Relaxed point defects in SnHf2GeO8 (I-42m)

Each is one defect in a periodic cell, named by the atoms that it adds and removes. Nearby atoms may have rearranged, and its site needn't be the most stable one. Unless it was free, the lattice is the bulk crystal's, which may come from another functional.

Sn in place of one O atom (Ge8Hf16O63Sn9, charge -4), loosely relaxed in r2SCAN:
96
Lattice="-9.9677 0 0 0 -9.9677 0 -4.9838 -4.9838 10.4255" pbc="T T T"
Ge -2.636 -7.284 0.007
Sn -0.044 -4.79 0.01
Ge -7.276 -2.65 0.019
Sn -4.775 -0.065 0.008
Ge -7.474 -7.499 0.181
O -1.01 -3.019 0.813
O -3.015 -1.039 0.827
O -6.187 -9.003 1.027
O -3.915 -6.377 0.965
O -6.374 -3.938 0.965
O -1.53 -8.087 1.106
O -8.995 -6.192 1.072
O -8.089 -1.534 1.097
O -1.385 -5.437 1.543
O -5.438 -1.395 1.54
O -6.517 -6.535 1.595
O -3.911 -3.902 1.592
O -3.867 -8.956 1.758
O -8.933 -3.859 1.767
Sn -9.088 -9.075 2.002
O -10.631 -10.623 2.056
Hf -7.592 -5.109 2.535
Hf -6.911 -10.474 2.56
Hf -5.101 -7.614 2.552
Hf -10.495 -6.908 2.578
Hf -2.455 -9.957 2.71
Hf -9.938 -2.445 2.706
Hf -2.792 -4.98 2.83
Hf -4.977 -2.784 2.843
O -3.446 -11.579 3.531
O -3.513 -6.714 3.475
O -6.724 -3.495 3.474
O -11.58 -3.444 3.501
O -6.177 -8.899 3.642
O -8.393 -11.391 3.654
O -11.448 -8.395 3.655
O -8.962 -6.048 3.686
O -6.005 -5.99 3.874
O -4.115 -4.118 4.198
O -5.916 -11.296 4.336
O -9.033 -8.976 4.342
O -11.076 -11.072 4.407
O -3.715 -9.086 4.376
O -11.335 -5.918 4.35
O -9.132 -3.609 4.413
Ge -9.965 -5.005 5.146
Sn -12.394 -12.424 5.194
Ge -4.999 -9.99 5.206
Sn -7.62 -7.627 5.154
Ge -5.205 -5.192 5.249
Sn -7.575 -12.447 5.271
Ge -10.005 -10 5.341
Sn -12.475 -7.575 5.268
O -3.894 -6.162 6.027
O -6.153 -3.869 6.027
O -3.903 -11.064 6.176
O -11.068 -3.932 6.156
O -8.956 -11.075 6.278
O -11.11 -8.975 6.272
O -5.98 -8.984 6.295
O -9.011 -5.941 6.328
O -3.55 -3.55 6.473
O -6.231 -6.213 6.655
O -6.523 -11.481 6.876
O -3.458 -8.505 6.939
O -11.508 -6.558 6.881
O -11.55 -11.564 6.98
O -8.493 -8.485 7.028
O -8.479 -3.428 6.951
Hf -4.854 -12.452 7.644
Hf -12.438 -4.861 7.627
Hf -4.979 -7.453 7.688
Hf -7.471 -4.971 7.701
Hf -9.998 -12.474 7.905
Hf -12.464 -10.003 7.903
Hf -7.4 -9.971 7.859
Hf -9.981 -7.397 7.85
O -6.118 -13.772 8.622
O -13.758 -6.136 8.619
O -10.913 -14.088 8.708
O -14.054 -10.942 8.729
O -10.907 -8.981 8.749
O -13.565 -13.588 8.825
O -8.952 -10.942 8.763
O -5.939 -8.871 8.782
O -8.846 -5.984 8.809
O -6.35 -6.361 9.101
O -8.633 -13.44 9.528
O -11.331 -11.363 9.501
O -6.567 -11.145 9.524
O -13.403 -8.662 9.53
O -11.129 -6.596 9.53
O -8.451 -8.509 9.56
Sn -4.876 -4.898 9.937
Sn -9.915 -9.929 10.298
Ge -7.313 -7.325 10.285

Sn in place of one O atom (Ge8Hf16O63Sn9, charge +3, atomic moments summing to 0.9 μB), loosely relaxed in r2SCAN:
96
Lattice="-9.9677 0 0 0 -9.9677 0 -4.9838 -4.9838 10.4255" pbc="T T T"
Sn -4.948 -9.943 0.008
Ge -7.492 -7.494 0.007
Sn -5.047 -5.016 0.002
Ge -7.497 -2.505 0.034
O -6.416 -8.612 0.913
O -1.373 -8.466 0.874
O -8.628 -6.391 0.865
O -3.626 -6.408 0.931
O -6.471 -3.627 0.976
O -1.452 -3.472 0.997
O -8.513 -1.411 1.019
O -3.532 -1.392 1.032
O -3.955 -8.954 1.635
O -6.037 -6.026 1.627
O -1.083 -5.857 1.564
O -5.924 -1.01 1.621
O -8.953 -8.963 1.71
O -9.034 -4.002 1.664
O -4.101 -4.014 1.673
O -0.951 -0.916 1.677
Hf -10.067 -7.388 2.302
Hf -7.38 -9.983 2.488
Hf -4.856 -7.409 2.535
Hf -2.564 -4.89 2.537
Hf -2.493 -9.979 2.613
Hf -7.515 -4.975 2.565
Hf -10.042 -2.507 2.571
Hf -5.023 -2.501 2.622
O -6.383 -8.478 3.447
O -8.51 -6.549 3.4
O -11.368 -8.466 3.462
O -3.317 -6.478 3.523
O -6.591 -3.418 3.526
O -3.631 -11.363 3.62
O -8.675 -11.209 3.623
O -11.463 -3.567 3.588
O -11.201 -11.133 4.225
O -6.169 -11.021 4.24
O -5.838 -5.964 4.213
O -3.917 -3.834 4.234
O -3.87 -8.85 4.266
O -8.921 -3.832 4.257
O -10.8 -6.253 4.427
Ge -9.822 -10.247 4.921
Ge -4.894 -10.087 5.105
Sn -9.358 -7.755 5.15
Sn -6.734 -7.459 5.203
Sn -2.543 -2.508 5.237
Sn -2.529 -7.503 5.253
Ge -4.864 -4.87 5.336
Ge -9.965 -4.843 5.297
Sn -7.483 -2.522 5.255
O -10.975 -8.819 6.047
O -8.921 -11.155 6.175
O -3.929 -11.132 6.178
O -5.886 -8.996 6.192
O -3.887 -6.122 6.167
O -11.18 -3.915 6.182
O -6.147 -3.94 6.155
O -8.977 -6.01 6.262
O -3.633 -3.611 6.814
O -11.507 -11.498 6.868
O -6.542 -11.504 6.886
O -3.424 -8.501 6.923
O -8.562 -3.575 6.854
O -8.554 -8.464 7.048
O -11.495 -6.527 6.977
O -6.387 -6.491 6.956
Hf -9.995 -12.461 7.834
Hf -5.027 -12.449 7.831
Hf -12.482 -10.039 7.837
Hf -12.459 -4.989 7.84
Hf -7.475 -4.998 7.849
Hf -7.512 -9.989 7.857
Hf -4.891 -7.515 7.923
Hf -10.044 -7.469 8.064
O -10.93 -14.017 8.748
O -5.979 -13.968 8.748
O -14.024 -10.926 8.742
O -9.017 -10.959 8.775
O -11.027 -9.033 8.817
O -6.038 -8.945 8.801
O -13.928 -5.979 8.823
O -8.923 -5.999 8.885
O -8.556 -13.529 9.442
O -6.444 -11.345 9.432
O -13.549 -13.535 9.46
O -11.409 -11.432 9.452
O -13.6 -8.52 9.505
O -11.353 -6.443 9.536
O -6.376 -6.374 9.503
O -8.622 -8.552 9.571
Sn -14.945 -14.945 10.422
Ge -7.51 -12.428 10.37
Sn -5.027 -9.911 10.389
Ge -7.508 -7.421 10.414

Sn in place of one O atom (Ge8Hf16O63Sn9, charge +5, atomic moments summing to 0.8 μB), loosely relaxed in r2SCAN:
96
Lattice="-9.9677 0 0 0 -9.9677 0 -4.9838 -4.9838 10.4255" pbc="T T T"
Ge -7.46 -7.46 0.085
O -1.28 -8.417 0.91
O -1.252 -3.344 0.899
O -8.418 -1.281 0.911
O -3.345 -1.255 0.901
O -6.429 -8.613 1.015
O -8.615 -6.43 1.015
O -3.588 -6.394 0.951
O -6.393 -3.586 0.95
O -1.09 -5.756 1.539
O -5.757 -1.088 1.539
O -4.055 -8.936 1.601
O -8.935 -4.056 1.6
O -3.961 -3.962 1.563
O -5.982 -5.982 1.709
O -10.827 -10.827 1.976
O -8.929 -8.93 1.988
Hf -7.159 -10.065 2.456
Hf -10.066 -7.159 2.454
Hf -2.743 -10.025 2.583
Hf -5.063 -7.5 2.626
Hf -7.5 -5.064 2.628
Hf -2.645 -5.038 2.614
Hf -10.023 -2.743 2.581
Hf -5.038 -2.645 2.612
O -3.536 -11.581 3.514
O -8.508 -11.411 3.481
Sn -9.847 -9.848 3.535
O -11.41 -8.507 3.48
O -11.581 -3.533 3.513
O -6.607 -8.504 3.603
O -8.504 -6.61 3.604
O -3.494 -6.594 3.553
O -6.594 -3.493 3.552
O -6.071 -11.056 4.183
O -3.897 -8.991 4.21
O -11.058 -6.07 4.183
O -4 -4 4.214
O -8.992 -3.899 4.209
O -6.088 -6.084 4.268
O -11.162 -11.155 4.543
Ge -4.996 -10.018 5.233
Sn -2.525 -7.464 5.224
Ge -10.018 -4.997 5.233
Sn -2.632 -2.631 5.182
Sn -7.464 -2.525 5.224
Sn -7.402 -7.402 5.286
Ge -5.032 -5.033 5.264
Ge -10.364 -10.362 5.988
O -6.034 -8.881 6.149
O -8.882 -6.037 6.149
O -8.797 -11.106 6.227
O -3.851 -11.065 6.161
O -11.1 -8.792 6.225
O -3.898 -6.066 6.163
O -6.063 -3.897 6.163
O -11.063 -3.848 6.161
O -8.497 -8.499 6.717
O -6.426 -11.429 6.805
O -11.429 -6.423 6.804
O -3.495 -8.446 6.855
O -6.455 -6.456 6.887
O -8.443 -3.498 6.854
O -3.465 -3.467 6.905
O -11.357 -11.356 7.084
Hf -4.974 -12.407 7.822
Hf -7.427 -9.933 7.786
Hf -9.933 -7.427 7.784
Hf -4.933 -7.405 7.82
Hf -12.406 -4.973 7.825
Hf -7.403 -4.934 7.822
Hf -9.845 -12.539 7.95
Hf -12.539 -9.847 7.953
O -5.929 -13.898 8.749
O -8.969 -10.904 8.749
O -10.905 -8.966 8.748
O -5.95 -8.903 8.733
O -13.9 -5.929 8.748
O -8.904 -5.949 8.733
O -10.923 -13.973 8.822
O -13.976 -10.923 8.823
O -6.42 -11.297 9.406
O -8.49 -8.488 9.407
O -11.3 -6.417 9.406
O -8.498 -13.492 9.455
O -13.494 -8.497 9.456
O -6.298 -6.295 9.477
O -13.521 -13.522 9.574
O -11.378 -11.371 9.583
Sn -5.01 -9.866 10.346
Ge -7.412 -7.412 10.337
Sn -9.867 -5.008 10.346
Sn -14.901 -14.901 10.381
Ge -7.437 -12.385 10.401
Sn -9.959 -9.957 10.385
Ge -12.385 -7.436 10.4

Sn in place of one O atom (Ge8Hf16O63Sn9, charge -3, atomic moments summing to 0.9 μB), loosely relaxed in r2SCAN:
96
Lattice="-9.9677 0 0 0 -9.9677 0 -4.9838 -4.9838 10.4255" pbc="T T T"
Ge -2.612 -7.313 0.042
Sn -0.043 -4.834 0.022
Ge -7.298 -2.636 0.043
Sn -4.81 -0.063 0.013
Ge -7.459 -7.486 0.179
O -1.044 -3.087 0.829
O -3.066 -1.065 0.836
O -6.212 -8.983 1.045
O -3.863 -6.354 0.992
O -6.34 -3.888 0.992
O -1.464 -8.119 1.112
O -8.963 -6.223 1.103
O -8.111 -1.492 1.111
O -6.475 -6.496 1.561
O -1.322 -5.507 1.648
O -3.886 -3.889 1.589
O -5.477 -1.343 1.623
Sn -9.215 -9.21 1.735
O -3.867 -8.94 1.74
O -8.925 -3.866 1.749
O -10.694 -10.689 2.025
Hf -7.55 -5.089 2.533
Hf -6.921 -10.387 2.602
Hf -5.085 -7.578 2.554
Hf -10.383 -6.948 2.644
Hf -2.495 -9.973 2.716
Hf -9.946 -2.481 2.713
Hf -2.789 -4.991 2.833
Hf -4.979 -2.789 2.84
O -3.506 -6.709 3.507
O -11.579 -3.454 3.522
O -6.728 -3.466 3.491
O -3.453 -11.589 3.553
O -8.417 -11.362 3.638
O -6.226 -8.808 3.625
O -11.471 -8.408 3.629
O -8.883 -6.053 3.693
O -6.005 -5.978 3.872
O -4.122 -4.125 4.185
O -5.933 -11.245 4.335
O -9.055 -8.891 4.261
O -11.282 -5.944 4.348
O -11.067 -11.058 4.4
O -3.742 -9.087 4.367
O -9.129 -3.607 4.407
Sn -7.613 -7.606 5.141
Sn -12.373 -12.412 5.2
Ge -4.976 -10.005 5.244
Ge -9.964 -4.985 5.167
Sn -7.575 -12.423 5.268
Ge -9.974 -9.957 5.286
Sn -12.466 -7.583 5.272
Ge -5.199 -5.185 5.254
O -3.881 -6.158 6.029
O -6.149 -3.85 6.022
O -3.892 -11.074 6.197
O -8.925 -11.024 6.247
O -11.067 -3.934 6.169
O -11.083 -8.962 6.256
O -5.97 -8.975 6.286
O -9 -5.928 6.323
O -3.536 -3.545 6.458
O -6.215 -6.19 6.659
O -6.515 -11.469 6.887
O -3.448 -8.522 6.936
O -11.499 -6.56 6.893
O -8.49 -3.406 6.943
O -11.539 -11.562 6.984
O -8.48 -8.47 7.029
Hf -4.856 -12.459 7.626
Hf -12.438 -4.873 7.609
Hf -4.994 -7.495 7.659
Hf -7.514 -4.977 7.674
Hf -10.003 -12.468 7.921
Hf -12.455 -10.011 7.918
Hf -7.415 -9.966 7.865
Hf -9.977 -7.413 7.861
O -6.173 -13.758 8.61
O -13.746 -6.2 8.608
O -10.938 -14.073 8.726
O -13.613 -13.643 8.789
O -14.043 -10.973 8.751
O -8.955 -10.936 8.761
O -10.908 -8.981 8.758
O -5.924 -8.898 8.781
O -8.873 -5.965 8.805
O -6.385 -6.397 9.089
O -11.319 -11.35 9.5
O -8.463 -8.507 9.549
O -8.651 -13.428 9.554
O -6.578 -11.124 9.578
O -13.391 -8.695 9.562
O -11.119 -6.6 9.572
Sn -4.946 -4.969 9.769
Sn -9.904 -9.926 10.312
Ge -7.331 -7.348 10.311
